Relaxed point defects in Ba4Sn3O10 (Cmce)

Each is one defect in a periodic cell, named by the atoms that it adds and removes. Nearby atoms may have rearranged, and its site needn't be the most stable one. Unless it was free, the lattice is the bulk crystal's, which may come from another functional.

V in place of one Sn atom (Ba24O60Sn17V, atomic moments summing to 0.9 μB), loosely relaxed in r2SCAN:
102
Lattice="-8.9747 -6.7122 0 8.9747 -6.7122 0 0 0 13.8413" pbc="T T T"
O -4.355 -8.221 0.527
O -1.628 -8.217 0.503
O 1.629 -8.217 0.504
O 4.355 -8.222 0.528
O -1.376 -1.468 0.482
O 1.375 -1.468 0.48
Ba 0 -10.276 1.5
Ba -2.967 -3.548 1.575
Ba 2.967 -3.547 1.575
O 0.001 -12.987 1.929
Ba -5.983 -6.306 1.964
O -2.985 -6.304 2.02
Ba -0.001 -6.282 1.963
O 2.986 -6.306 2.019
Ba 5.984 -6.304 1.964
Sn -2.987 -8.537 2.142
Sn 2.987 -8.538 2.143
Sn 0.001 -1.76 2.094
O -2.971 -10.505 2.24
O 2.969 -10.507 2.24
O 0.002 -3.742 2.209
O -1.496 -1.516 3.439
O 1.498 -1.514 3.439
O -4.471 -8.263 3.481
O 4.47 -8.265 3.482
O -1.494 -8.248 3.457
O 1.493 -8.246 3.456
O 0 -10.501 4.694
O -2.971 -3.777 4.661
O 2.971 -3.778 4.659
Sn -5.989 -8.518 4.78
Sn 0 -8.533 4.769
Sn 5.991 -8.518 4.78
O -5.974 -6.293 4.911
O 0 -6.296 4.897
O 5.975 -6.293 4.91
Ba 0 -13.01 4.977
Ba -2.993 -6.297 4.96
Ba 2.994 -6.296 4.959
Ba -2.998 -10.263 5.341
Ba 2.999 -10.263 5.342
Ba 0.001 -3.54 5.322
O -4.631 -8.205 6.433
O -1.361 -8.213 6.399
O 1.363 -8.213 6.398
O 4.632 -8.205 6.433
O -1.631 -1.497 6.398
O 1.632 -1.497 6.398
Sn -5.996 -6.707 6.939
Sn 0.001 -6.719 6.918
Sn 5.997 -6.707 6.938
O -1.613 -11.926 7.441
O 1.614 -11.927 7.441
O -1.365 -5.227 7.437
O 1.366 -5.227 7.438
O -4.648 -5.21 7.48
O 4.649 -5.21 7.48
Ba 0.001 -9.905 8.426
Ba -2.98 -3.168 8.505
Ba 2.985 -3.168 8.505
Ba -3.005 -7.132 8.898
O 0.001 -7.135 8.946
Ba 3.006 -7.132 8.897
O -6.037 -7.109 8.975
O 6.041 -7.107 8.975
Ba 0.001 -0.39 9.013
Sn -6.037 -4.89 9.1
Sn 0 -4.904 9.059
Sn 6.038 -4.891 9.101
O -2.942 -9.634 9.21
O 2.938 -9.633 9.209
O -0.002 -2.941 9.167
O -1.385 -11.778 10.416
O 1.388 -11.781 10.417
O -4.534 -5.166 10.414
O -1.502 -5.192 10.378
O 1.503 -5.19 10.378
O 4.535 -5.171 10.415
O -2.998 -2.943 11.576
O 3.003 -2.944 11.575
V 0.003 -11.444 11.709
Sn -3.001 -4.909 11.698
Sn 3.002 -4.91 11.699
O 0.004 -9.743 11.787
O -2.99 -7.134 11.816
O 2.99 -7.135 11.815
O -0.003 -0.568 11.766
Ba -6.035 -7.134 11.867
Ba 0.001 -7.093 11.873
Ba 6.036 -7.133 11.868
Ba -0.001 -3.169 12.248
Ba -3.014 -9.909 12.271
Ba 3.015 -9.908 12.268
O -1.322 -11.914 13.174
O 1.322 -11.916 13.167
O -4.353 -5.224 13.336
O -1.627 -5.24 13.316
O 1.627 -5.24 13.316
O 4.353 -5.225 13.337
Sn 0 -13.414 13.715
Sn -3 -6.727 13.84
Sn 2.999 -6.728 13.839

V in place of one Sn atom (Ba24O60Sn17V, charge +1), loosely relaxed in HSE06:
102
Lattice="-8.9747 -6.7122 0 8.9747 -6.7122 0 0 0 13.8413" pbc="T T T"
Sn -2.991 -6.724 0.003
Sn 2.992 -6.724 0.003
O -4.344 -8.216 0.541
O -1.63 -8.213 0.511
O 1.631 -8.213 0.512
O 4.345 -8.215 0.541
O -1.371 -1.442 0.488
O 1.373 -1.442 0.488
Ba 0.001 -10.259 1.56
Ba -2.955 -3.542 1.588
Ba 2.957 -3.542 1.589
O 0.001 -12.958 1.881
Ba -5.966 -6.296 1.985
O -2.98 -6.303 2.014
Ba 0 -6.264 1.977
O 2.981 -6.303 2.014
Ba 5.968 -6.295 1.985
Sn -2.987 -8.529 2.146
Sn 2.988 -8.529 2.146
Sn 0.001 -1.731 2.101
O 0.001 -3.705 2.221
O -2.958 -10.492 2.256
O 2.959 -10.492 2.255
O -1.496 -1.472 3.443
O 1.497 -1.472 3.442
O -4.468 -8.258 3.49
O 4.469 -8.258 3.489
O -1.492 -8.243 3.454
O 1.494 -8.244 3.455
O 0 -10.479 4.705
O -2.954 -3.751 4.65
O 2.955 -3.752 4.65
Sn -5.993 -8.5 4.782
Sn 0.001 -8.516 4.763
Sn 5.995 -8.499 4.783
O -5.971 -6.278 4.934
Ba -2.987 -6.28 4.949
O 0.001 -6.289 4.899
Ba 2.989 -6.281 4.95
O 5.972 -6.278 4.933
Ba 0 -12.995 4.974
Ba -3.004 -10.248 5.307
Ba 3.005 -10.248 5.307
Ba 0.001 -3.535 5.299
O -4.645 -8.196 6.435
O -1.355 -8.197 6.384
O 1.356 -8.197 6.384
O 4.645 -8.197 6.435
O -1.63 -1.478 6.396
O 1.632 -1.477 6.395
Sn -5.996 -6.701 6.947
Sn 0.001 -6.706 6.91
Sn 5.997 -6.702 6.945
O -1.361 -5.236 7.448
O 1.362 -5.236 7.448
O -1.612 -11.935 7.491
O 1.612 -11.934 7.49
O -4.659 -5.201 7.502
O 4.66 -5.202 7.502
Ba 0.001 -9.878 8.32
Ba -2.94 -3.18 8.477
Ba 2.941 -3.18 8.478
Ba -2.994 -7.16 8.907
Ba 2.994 -7.16 8.907
O 0 -7.138 8.934
O -6.051 -7.099 8.979
O 6.051 -7.099 8.978
Ba 0.001 -0.452 8.983
Sn -6.027 -4.9 9.101
Sn 0 -4.936 9.067
Sn 6.027 -4.899 9.101
O 0 -2.979 9.172
O -2.84 -9.664 9.275
O 2.841 -9.665 9.275
O -4.577 -5.193 10.447
O -1.514 -5.208 10.374
O 1.514 -5.209 10.375
O 4.577 -5.193 10.446
O -1.338 -11.823 10.462
O 1.337 -11.823 10.462
V 0 -11.498 11.609
O -3.031 -2.97 11.555
O 3.029 -2.97 11.555
O -0.001 -9.831 11.657
Sn -3.01 -4.928 11.695
Sn 3.01 -4.928 11.695
O -2.996 -7.14 11.827
O 2.997 -7.14 11.827
O 0.001 -0.586 11.762
Ba -6.024 -7.172 11.884
Ba 6.024 -7.172 11.883
Ba 0 -7.094 11.879
Ba -3.059 -9.896 12.292
Ba 3.06 -9.896 12.293
Ba 0 -3.184 12.255
O -1.262 -11.892 13.076
O 1.262 -11.892 13.076
O -4.346 -5.236 13.336
O -1.633 -5.242 13.3
O 1.634 -5.242 13.3
O 4.347 -5.235 13.336
Sn 0.001 -13.421 13.694

V in place of one Sn atom (Ba24O60Sn17V, atomic moments summing to 0.9 μB), loosely relaxed in HSE06:
102
Lattice="-8.9747 -6.7122 0 8.9747 -6.7122 0 0 0 13.8413" pbc="T T T"
O -4.344 -8.218 0.542
O -1.631 -8.213 0.521
O 1.632 -8.212 0.521
O 4.345 -8.218 0.542
O -1.367 -1.459 0.502
O 1.367 -1.459 0.501
Ba 0 -10.275 1.509
Ba -2.964 -3.542 1.579
Ba 2.964 -3.543 1.58
O 0.001 -12.981 1.923
Ba -5.984 -6.294 1.968
O -2.984 -6.298 2.009
Ba 0 -6.271 1.978
O 2.985 -6.299 2.009
Ba 5.984 -6.293 1.968
Sn -2.987 -8.529 2.147
Sn 2.987 -8.53 2.148
Sn 0 -1.749 2.108
O 0.001 -3.724 2.234
O -2.968 -10.492 2.261
O 2.967 -10.492 2.26
O -1.499 -1.494 3.444
O 1.499 -1.493 3.444
O 4.473 -8.251 3.479
O -4.473 -8.249 3.479
O -1.497 -8.233 3.459
O 1.497 -8.232 3.459
O -2.972 -3.759 4.648
O 2.973 -3.76 4.647
O 0 -10.482 4.683
Sn -5.989 -8.507 4.777
Sn 0 -8.521 4.763
Sn 5.989 -8.506 4.777
O -5.974 -6.283 4.923
Ba -2.991 -6.284 4.947
O 0 -6.291 4.906
Ba 2.993 -6.285 4.947
O 5.974 -6.283 4.922
Ba 0 -12.996 4.974
Ba -2.998 -10.256 5.339
Ba 3 -10.256 5.339
Ba 0 -3.535 5.324
O -4.64 -8.196 6.417
O -1.355 -8.206 6.383
O 1.356 -8.205 6.382
O 4.64 -8.196 6.418
O -1.635 -1.487 6.383
O 1.636 -1.488 6.383
Sn -5.999 -6.706 6.94
Sn 0.001 -6.722 6.917
Sn 5.999 -6.706 6.939
O -1.357 -5.238 7.448
O 1.358 -5.238 7.448
O -1.62 -11.929 7.454
O 1.62 -11.93 7.454
O -4.657 -5.216 7.487
O 4.657 -5.216 7.487
Ba 0.001 -9.915 8.407
Ba -2.981 -3.174 8.503
Ba 2.985 -3.173 8.504
Ba -3.003 -7.143 8.899
O 0.001 -7.146 8.936
Ba 3.004 -7.143 8.899
O -6.036 -7.117 8.963
O 6.038 -7.116 8.962
Ba 0.001 -0.4 9.031
Sn -6.036 -4.899 9.103
Sn 0.001 -4.918 9.062
Sn 6.037 -4.899 9.104
O -2.95 -9.647 9.21
O 2.947 -9.647 9.211
O -0.002 -2.963 9.182
O -1.389 -11.793 10.408
O 1.391 -11.795 10.409
O -4.532 -5.187 10.411
O -1.502 -5.208 10.377
O 1.503 -5.206 10.377
O 4.533 -5.189 10.411
O -3.003 -2.961 11.563
O 3.007 -2.961 11.563
V 0.001 -11.457 11.698
Sn -3 -4.922 11.693
Sn 3.001 -4.922 11.694
O 0.002 -9.773 11.752
O -2.987 -7.144 11.827
O 2.987 -7.144 11.826
O -0.001 -0.579 11.784
Ba -6.042 -7.141 11.862
Ba 0.001 -7.087 11.876
Ba 6.043 -7.141 11.863
Ba -3.028 -9.915 12.267
Ba 3.028 -9.915 12.266
Ba 0 -3.172 12.251
O -1.313 -11.917 13.163
O 1.314 -11.918 13.161
O -4.342 -5.234 13.323
O -1.633 -5.244 13.306
O 1.634 -5.244 13.306
O 4.343 -5.234 13.323
Sn 0 -13.413 13.72
Sn -2.995 -6.73 13.84
Sn 2.996 -6.73 13.839

V in place of one Sn atom (Ba24O60Sn17V, charge -1, atomic moments summing to 1.8 μB), loosely relaxed in HSE06:
102
Lattice="-8.9747 -6.7122 0 8.9747 -6.7122 0 0 0 13.8413" pbc="T T T"
O -4.341 -8.199 0.537
O -1.627 -8.204 0.525
O 1.641 -8.202 0.531
O 4.352 -8.202 0.543
O -1.346 -1.482 0.504
O 1.367 -1.497 0.518
Ba 0.014 -10.286 1.428
Ba -2.977 -3.539 1.566
Ba 2.991 -3.537 1.565
Ba -6.004 -6.269 1.936
O -0.006 -13.015 1.979
O -2.98 -6.286 2
Ba 0.004 -6.275 1.972
O 2.993 -6.283 2.002
Ba 6.011 -6.283 1.95
Sn -2.985 -8.52 2.143
Sn 0.001 -1.777 2.119
Sn 2.994 -8.515 2.151
O -2.988 -10.482 2.259
O 3.002 -10.475 2.28
O -0.003 -3.748 2.263
O -1.504 -1.519 3.444
O 1.5 -1.51 3.448
O -4.477 -8.233 3.465
O -1.502 -8.217 3.461
O 1.504 -8.211 3.461
O 4.483 -8.223 3.468
O 0.006 -10.483 4.642
O -2.989 -3.768 4.636
O 2.987 -3.761 4.64
Sn -5.984 -8.508 4.768
Sn 0.001 -8.525 4.759
Sn 5.984 -8.516 4.77
O -5.989 -6.279 4.917
Ba -2.996 -6.285 4.939
O -0.001 -6.285 4.907
Ba 2.998 -6.28 4.949
O 5.986 -6.286 4.915
Ba -0.004 -12.991 4.956
Ba 2.98 -10.256 5.348
Ba 0.002 -3.54 5.326
Ba -2.984 -10.255 5.358
O -4.638 -8.188 6.396
O -1.359 -8.206 6.374
O 1.358 -8.203 6.375
O 4.634 -8.203 6.397
O -1.638 -1.499 6.376
O 1.637 -1.494 6.377
Sn -6.006 -6.708 6.932
Sn -0.002 -6.733 6.919
Sn 5.997 -6.717 6.93
O -1.636 -11.93 7.442
O -1.356 -5.239 7.446
O 1.613 -11.938 7.463
O -4.657 -5.214 7.47
O 1.354 -5.242 7.454
O 4.636 -5.23 7.456
Ba -2.984 -3.169 8.526
Ba 2.984 -3.16 8.529
Ba -0.008 -9.919 8.624
O -0.007 -7.153 8.934
O -6.005 -7.131 8.948
Ba -3.01 -7.127 8.893
Ba 2.998 -7.141 8.901
O 5.998 -7.144 8.941
Ba -0.012 -0.379 9.03
Sn -6.019 -4.905 9.096
Sn -0.003 -4.916 9.065
Sn 5.992 -4.891 9.075
O 2.952 -9.65 9.202
O -3.044 -9.633 9.167
O -0.003 -2.954 9.181
O -1.495 -11.796 10.381
O 1.466 -11.847 10.423
O -4.494 -5.171 10.387
O -1.506 -5.209 10.368
O 1.485 -5.212 10.386
O 4.47 -5.184 10.368
O -2.934 -2.938 11.546
O 2.945 -2.945 11.551
V 0.012 -11.582 11.717
O 0.008 -9.728 11.708
Sn -2.987 -4.897 11.695
Sn 2.988 -4.905 11.695
O -2.984 -7.14 11.824
O 2.984 -7.142 11.828
O 0.024 -0.505 11.8
Ba 0.003 -7.153 11.878
Ba -6.018 -7.131 11.877
Ba 6.037 -7.12 11.856
Ba -2.896 -9.932 12.22
Ba 2.892 -9.937 12.26
Ba 0.004 -3.154 12.253
O -1.333 -11.953 13.253
O -4.328 -5.214 13.309
O -1.625 -5.232 13.307
O 1.641 -5.23 13.317
O 4.351 -5.221 13.3
O 1.405 -11.946 13.357
Sn -8.948 -6.696 13.767
Sn -2.988 -6.721 13.83
Sn 3.005 -6.72 13.832

La in place of one Ba atom (Ba23LaO60Sn18, charge +1), loosely relaxed in r2SCAN:
102
Lattice="-8.9747 -6.7122 0 8.9747 -6.7122 0 0 0 13.8413" pbc="T T T"
Sn -2.971 -6.721 0.008
Sn 2.972 -6.721 0.008
Sn 0.001 -13.416 0.071
O -4.372 -8.174 0.522
O -1.651 -8.245 0.54
O 1.651 -8.245 0.539
O 4.372 -8.174 0.523
O -1.355 -1.495 0.582
O 1.355 -1.496 0.581
Ba 0 -10.224 1.478
Ba -3.011 -3.573 1.54
Ba 3.013 -3.573 1.54
Ba -5.975 -6.267 1.949
O -2.941 -6.324 2.047
Ba 0 -6.332 2.026
O 2.941 -6.324 2.048
Ba 5.976 -6.266 1.95
O 0.002 -12.944 2.112
Sn -3.033 -8.529 2.162
Sn 3.033 -8.529 2.162
Sn 0 -1.878 2.152
O -3.201 -10.487 2.267
O 3.199 -10.488 2.268
O -0.002 -3.822 2.372
O -1.497 -8.422 3.474
O 1.497 -8.421 3.473
O -4.526 -8.168 3.487
O 4.526 -8.17 3.488
O -1.393 -1.411 3.534
O 1.394 -1.415 3.535
O 0 -10.72 4.674
O -2.903 -3.74 4.679
O 2.907 -3.741 4.678
La 0.005 -13.059 4.768
Sn 0 -8.688 4.788
Sn -6.036 -8.484 4.778
Sn 6.038 -8.482 4.778
O 0 -6.401 4.876
O -6.138 -6.215 4.886
O 6.134 -6.215 4.886
Ba -2.963 -6.279 4.969
Ba 2.966 -6.279 4.969
Ba -3.068 -10.247 5.345
Ba 3.07 -10.246 5.345
Ba 0.001 -3.575 5.401
O 1.507 -1.353 6.341
O -1.503 -1.349 6.339
O -1.353 -8.314 6.391
O 1.355 -8.314 6.39
O -4.705 -8.156 6.39
O 4.708 -8.159 6.392
Sn 0.001 -6.792 6.895
Sn -6.047 -6.653 6.914
Sn 6.048 -6.653 6.913
O -1.364 -5.286 7.394
O 1.365 -5.285 7.393
O -4.637 -5.2 7.421
O 4.637 -5.202 7.423
O -1.614 -11.861 7.485
O 1.614 -11.862 7.486
Ba 0 -9.895 8.534
Ba 2.984 -3.147 8.55
Ba -2.984 -3.148 8.551
O 0 -7.156 8.927
O -6.023 -7.112 8.93
Ba -3.018 -7.124 8.887
Ba 3.019 -7.124 8.887
O 6.025 -7.112 8.93
Ba 0.001 -0.416 8.878
Sn 0.001 -4.933 9.018
Sn -5.973 -4.883 9.085
Sn 5.975 -4.882 9.085
O 0.001 -2.957 9.087
O -3.079 -9.628 9.233
O 3.08 -9.629 9.233
O -1.515 -11.854 10.43
O 1.518 -11.854 10.431
O -4.469 -5.21 10.383
O -1.491 -5.161 10.357
O 1.494 -5.161 10.355
O 4.472 -5.21 10.385
O -2.968 -2.934 11.58
O 2.969 -2.934 11.58
Sn 0.001 -11.625 11.738
O 0.001 -9.654 11.68
Sn -2.977 -4.906 11.701
Sn 2.978 -4.907 11.701
O -2.966 -7.131 11.828
O 2.967 -7.131 11.828
Ba -5.976 -7.128 11.897
Ba 0.001 -7.13 11.854
Ba 5.978 -7.128 11.897
O 0.001 -0.407 11.878
Ba -2.994 -9.874 12.247
Ba 2.995 -9.874 12.247
Ba 0 -3.163 12.216
O -4.329 -5.215 13.339
O -1.615 -5.222 13.327
O 1.615 -5.222 13.327
O 4.33 -5.215 13.34
O -1.365 -11.937 13.384
O 1.367 -11.937 13.384

La in place of one Ba atom (Ba23LaO60Sn18, charge -1), loosely relaxed in r2SCAN:
102
Lattice="-8.9747 -6.7122 0 8.9747 -6.7122 0 0 0 13.8413" pbc="T T T"
Sn -2.948 -6.725 0.034
Sn 2.949 -6.726 0.038
O -4.36 -8.166 0.547
O 4.362 -8.167 0.548
O -1.364 -1.575 0.466
O 1.364 -1.579 0.465
O -1.638 -8.257 0.569
O 1.638 -8.258 0.567
Ba -0.001 -10.292 1.388
Ba -3.009 -3.588 1.559
Ba 3.011 -3.588 1.56
Ba -5.982 -6.279 1.95
O 0.004 -13.143 1.98
Ba 5.981 -6.277 1.952
O -2.92 -6.322 2.064
O 2.921 -6.322 2.066
Sn 0 -1.929 2.065
O -3.254 -10.506 2.231
O 3.253 -10.507 2.229
Sn -3.016 -8.55 2.189
Sn 3.015 -8.551 2.187
Ba 0.002 -6.417 2.225
O -0.003 -3.866 2.28
O 1.526 -8.473 3.55
O -4.518 -8.159 3.496
O 4.515 -8.163 3.498
O -1.43 -1.506 3.458
O 1.428 -1.511 3.461
O -1.529 -8.467 3.554
O -0.02 -11.138 3.907
La 0.001 -13.184 4.654
O -2.992 -3.737 4.713
O 2.998 -3.736 4.715
Sn -0.001 -9.223 4.789
Sn -6.033 -8.48 4.775
Sn 6.034 -8.48 4.775
O -6.144 -6.231 4.872
O 6.134 -6.233 4.874
O 0.002 -6.117 4.901
Ba -2.897 -6.303 5.022
Ba 2.9 -6.301 5.018
Ba -3.138 -10.211 5.392
Ba 3.139 -10.206 5.4
Ba 0.001 -3.56 5.447
O 1.505 -1.351 6.332
O -1.502 -1.346 6.328
O -4.732 -8.152 6.409
O 4.736 -8.156 6.412
O -1.603 -7.996 6.741
O 1.609 -7.991 6.742
Sn 0.002 -6.752 6.835
Sn -6.062 -6.635 6.903
Sn 6.063 -6.635 6.906
O -4.642 -5.191 7.426
O 4.642 -5.191 7.427
O -1.354 -5.127 7.436
O 1.356 -5.127 7.436
O -1.626 -11.802 7.457
O 1.626 -11.803 7.459
Ba 0 -9.761 8.436
Ba -2.972 -3.131 8.569
Ba 2.973 -3.131 8.566
O -6.073 -7.084 8.918
Ba -2.97 -7.106 8.856
Ba 2.975 -7.105 8.861
O 6.075 -7.085 8.919
Ba -0.001 -0.363 8.869
O 0.003 -7.029 8.992
Sn 0.001 -4.88 9.021
Sn -5.976 -4.865 9.085
Sn 5.979 -4.866 9.084
O 0.001 -2.888 9.196
O -3.121 -9.621 9.278
O 3.123 -9.62 9.278
O -1.512 -11.828 10.424
O 1.517 -11.829 10.426
O -4.501 -5.234 10.408
O 4.507 -5.234 10.412
O -1.494 -5.069 10.401
O 1.497 -5.069 10.401
O -3.093 -2.938 11.604
O 3.095 -2.937 11.605
Sn 0.001 -11.6 11.713
O 0.002 -9.632 11.736
Sn -3.004 -4.915 11.717
Sn 3.007 -4.914 11.716
Ba 0 -7.093 11.848
O 0.001 -0.423 11.782
Ba -5.956 -7.133 11.884
O -2.947 -7.137 11.852
O 2.949 -7.135 11.854
Ba 5.959 -7.135 11.884
Ba -3.015 -9.86 12.239
Ba 3.016 -9.86 12.239
Ba 0.001 -3.202 12.178
O -1.361 -11.981 13.346
O 1.363 -11.981 13.347
O -1.634 -5.203 13.326
O 1.637 -5.203 13.326
O -4.346 -5.247 13.359
O 4.347 -5.248 13.361
Sn 0.002 -0.074 13.802

La in place of one Ba atom (Ba23LaO60Sn18, atomic moments summing to 0.8 μB), loosely relaxed in r2SCAN:
102
Lattice="-8.9747 -6.7122 0 8.9747 -6.7122 0 0 0 13.8413" pbc="T T T"
Sn -2.956 -6.722 0.02
Sn 2.957 -6.721 0.02
Sn 0.001 -0.019 0.017
O -4.359 -8.176 0.531
O 4.359 -8.175 0.532
O -1.36 -1.522 0.521
O 1.36 -1.524 0.521
O -1.636 -8.247 0.555
O 1.637 -8.247 0.554
Ba 0.001 -10.265 1.513
Ba -3.015 -3.58 1.548
Ba 3.016 -3.579 1.548
Ba -5.969 -6.278 1.945
Ba 5.97 -6.276 1.947
O -2.935 -6.312 2.049
O 2.936 -6.312 2.049
O 0.002 -13.037 2.054
Ba 0 -6.375 2.142
Sn 0 -1.894 2.105
Sn -3.017 -8.538 2.173
Sn 3.018 -8.538 2.173
O -3.207 -10.499 2.259
O 3.206 -10.499 2.258
O -0.003 -3.837 2.306
O -1.518 -8.422 3.525
O 1.517 -8.421 3.524
O -4.522 -8.165 3.483
O 4.521 -8.167 3.484
O -1.416 -1.476 3.494
O 1.414 -1.48 3.496
O 0.005 -10.972 4.328
La 0.002 -13.159 4.74
O -2.971 -3.741 4.699
O 2.975 -3.742 4.7
Sn -6.025 -8.485 4.775
Sn 6.026 -8.484 4.775
Sn 0 -8.922 4.853
O -6.132 -6.236 4.88
O 0 -6.206 4.894
O 6.128 -6.235 4.879
Ba -2.925 -6.296 4.977
Ba 2.926 -6.296 4.977
Ba -3.096 -10.244 5.342
Ba 3.095 -10.245 5.34
Ba 0 -3.572 5.397
O -1.508 -1.357 6.334
O 1.511 -1.36 6.336
O -4.713 -8.155 6.404
O 4.714 -8.157 6.405
O -1.46 -8.168 6.554
O 1.461 -8.168 6.552
Sn 0.001 -6.74 6.863
Sn -6.053 -6.646 6.912
Sn 6.054 -6.647 6.911
O -4.638 -5.199 7.421
O -1.363 -5.201 7.423
O 1.364 -5.201 7.422
O 4.639 -5.2 7.423
O -1.618 -11.834 7.471
O 1.618 -11.834 7.472
Ba 0 -9.827 8.537
Ba -2.982 -3.143 8.559
Ba 2.982 -3.142 8.558
Ba -2.984 -7.123 8.845
Ba 2.985 -7.123 8.845
O -6.05 -7.104 8.926
O 6.052 -7.103 8.925
Ba 0.001 -0.388 8.881
O 0.001 -7.086 8.95
Sn 0.001 -4.904 9.027
Sn -5.974 -4.877 9.08
Sn 5.975 -4.877 9.081
O 0.002 -2.92 9.153
O -3.102 -9.627 9.262
O 3.104 -9.627 9.262
O -1.514 -11.835 10.426
O 1.518 -11.835 10.428
O -4.477 -5.239 10.381
O 4.481 -5.24 10.383
O -1.492 -5.117 10.381
O 1.496 -5.117 10.378
O -3.041 -2.937 11.589
O 3.042 -2.937 11.589
Sn 0.001 -11.603 11.729
O 0.002 -9.633 11.652
Sn -2.994 -4.913 11.704
Sn 2.996 -4.913 11.704
O -2.952 -7.135 11.839
O 2.954 -7.135 11.839
O 0.001 -0.405 11.83
Ba -5.964 -7.131 11.889
Ba 0.001 -7.105 11.862
Ba 5.966 -7.131 11.89
Ba -3.001 -9.864 12.247
Ba 3.003 -9.864 12.247
Ba 0.001 -3.182 12.201
O -4.341 -5.235 13.343
O -1.628 -5.205 13.323
O 1.628 -5.204 13.323
O 4.342 -5.234 13.344
O -1.361 -11.944 13.368
O 1.362 -11.944 13.368

La in place of one Ba atom (Ba23LaO60Sn18, charge +1), relaxed in HSE06:
102
Lattice="-8.9747 -6.7122 0 8.9747 -6.7122 0 0 0 13.8413" pbc="T T T"
Sn -2.969 -6.72 0.01
Sn 2.97 -6.72 0.01
Sn 0.001 -13.415 0.064
O -4.365 -8.163 0.536
O 4.366 -8.163 0.536
O -1.657 -8.237 0.554
O 1.658 -8.237 0.554
O -1.348 -1.485 0.594
O 1.348 -1.486 0.594
Ba 0.001 -10.214 1.469
Ba -3.026 -3.57 1.538
Ba 3.028 -3.57 1.538
O -2.941 -6.312 2.038
Ba 0 -6.319 2.033
O 2.942 -6.312 2.038
Ba -5.974 -6.244 1.955
Ba 5.974 -6.244 1.956
O 0.002 -12.93 2.091
Sn -3.034 -8.515 2.167
Sn 3.034 -8.515 2.167
Sn 0 -1.86 2.156
O -3.201 -10.466 2.278
O 3.201 -10.466 2.278
O -0.001 -3.796 2.369
O -1.496 -8.406 3.474
O 1.496 -8.405 3.473
O -4.531 -8.144 3.483
O 4.531 -8.146 3.484
O -1.393 -1.382 3.53
O 1.392 -1.385 3.531
O 0 -10.714 4.657
O -2.898 -3.718 4.662
O 2.903 -3.719 4.662
La 0.002 -13.047 4.751
Sn 0.001 -8.689 4.782
Sn -6.039 -8.469 4.771
Sn 6.041 -8.468 4.771
O 0 -6.396 4.886
O -6.137 -6.203 4.9
O 6.132 -6.203 4.9
Ba -2.958 -6.265 4.965
Ba 2.961 -6.265 4.965
Ba -3.069 -10.244 5.341
Ba 3.071 -10.244 5.341
Ba 0 -3.579 5.396
O -1.507 -1.339 6.325
O 1.51 -1.342 6.327
O -1.344 -8.316 6.376
O 1.346 -8.316 6.376
O -4.717 -8.152 6.375
O 4.72 -8.154 6.377
Sn 0.001 -6.798 6.894
Sn -6.047 -6.653 6.916
Sn 6.048 -6.653 6.916
O -1.358 -5.299 7.41
O 1.359 -5.299 7.41
O -4.647 -5.207 7.44
O 4.647 -5.208 7.441
O -1.62 -11.872 7.5
O 1.62 -11.873 7.5
Ba 0 -9.907 8.53
Ba -2.986 -3.156 8.564
Ba 2.986 -3.156 8.564
O 0.001 -7.169 8.919
O -6.018 -7.122 8.921
Ba -3.014 -7.139 8.899
Ba 3.015 -7.139 8.9
O 6.02 -7.122 8.922
Ba 0 -0.426 8.876
Sn 0.001 -4.952 9.026
Sn -5.976 -4.895 9.093
Sn 5.976 -4.895 9.094
O 0.001 -2.981 9.096
O -3.071 -9.649 9.247
O 3.072 -9.649 9.247
O -1.514 -11.878 10.429
O 1.516 -11.878 10.429
O -4.469 -5.223 10.387
O -1.492 -5.184 10.362
O 1.494 -5.184 10.361
O 4.472 -5.224 10.389
O -2.96 -2.951 11.569
O 2.961 -2.951 11.569
Sn 0.001 -11.638 11.73
O 0.001 -9.673 11.665
Sn -2.976 -4.917 11.7
Sn 2.977 -4.918 11.7
O -2.969 -7.14 11.841
O 2.97 -7.14 11.841
Ba -5.975 -7.138 11.892
Ba 0.001 -7.145 11.858
Ba 5.976 -7.138 11.893
O 0.001 -0.414 11.882
Ba -2.988 -9.877 12.245
Ba 2.99 -9.877 12.245
Ba 0.001 -3.172 12.217
O -4.32 -5.22 13.326
O -1.62 -5.228 13.316
O 1.621 -5.228 13.316
O 4.321 -5.22 13.327
O -1.357 -11.945 13.368
O 1.359 -11.945 13.368
